Relaxed crystal structures

SrGaN (P21/m), no spin, relaxed in r2SCAN:
{"group": "P2_1/m", "cell": {"a": 3.818, "b": 3.891, "c": 7.77, "beta": 95.82}, "sites": [["Sr", "2e", 0.286, 0.25, 0.1583], ["Ga", "2e", 0.1528, 0.25, 0.5888], ["N", "2e", 0.2135, 0.25, 0.8255]]}

InGa2N3 (P63mc), no spin, relaxed in r2SCAN:
{"group": "P6_3mc", "cell": {"a": 3.297, "c": 16.232}, "sites": [["In", "2b", "1/3", "2/3", 0], ["Ga", "2b", "1/3", "2/3", 0.6715], ["Ga", "2b", "1/3", "2/3", 0.3287], ["N", "2b", "1/3", "2/3", 0.134], ["N", "2b", "1/3", "2/3", 0.7914], ["N", "2b", "1/3", "2/3", 0.4471]]}

Ga2AlN3 (Imm2), relaxed in PBEsol:
{"group": "Imm2", "cell": {"a": 3.154, "b": 9.458, "c": 4.453}, "sites": [["Ga", "4d", 0, 0.3341, 0], ["Al", "2a", 0, 0, 0.0011], ["N", "2b", 0, 0.5, 0.7383], ["N", "4d", 0, 0.163, 0.7561]]}
